Relaxed crystal structures

La3ZnO (Cmcm), relaxed in r2SCAN:
{"group": "Cmcm", "cell": {"a": 3.873, "b": 12.824, "c": 10.138}, "sites": [["La", "4c", 0, 0.0544, 0.25], ["La", "8f", 0, 0.3728, 0.0509], ["Zn", "4c", 0, 0.7507, 0.25], ["O", "4a", 0, 0, 0]]}

Hf3ZrO (P-1), relaxed in r2SCAN:
{"group": "P-1", "cell": {"a": 6.404, "b": 5.647, "c": 6.049, "alpha": 89.61, "beta": 122.44, "gamma": 90.34}, "sites": [["Hf", "2i", 0.1291, 0.3306, 0.2386], ["Hf", "2i", 0.3721, 0.8305, 0.2609], ["Hf", "2i", 0.8709, 0.8441, 0.2535], ["Zr", "2i", 0.6332, 0.3431, 0.2478], ["O", "1a", 0, 0, 0], ["O", "1h", 0.5, 0.5, 0.5]]}

La3HgO (Imma), relaxed in r2SCAN:
{"group": "Imma", "cell": {"a": 7.21, "b": 10.108, "c": 7.102}, "sites": [["La", "4e", 0, 0.25, 0.0487], ["La", "8g", 0.25, 0.5241, 0.25], ["Hg", "4e", 0, 0.25, 0.5044], ["O", "4a", 0, 0, 0]]}

Sc3ZrO (R3m), relaxed in r2SCAN:
{"group": "R3m", "cell": {"a": 3.217, "c": 31.703}, "sites": [["Sc", "3a", 0, 0, 0.3727], ["Sc", "3a", 0, 0, 0.6279], ["Sc", "3a", 0, 0, 0.1283], ["Zr", "3a", 0, 0, 0.8752], ["O", "3a", 0, 0, 0.0007]]}
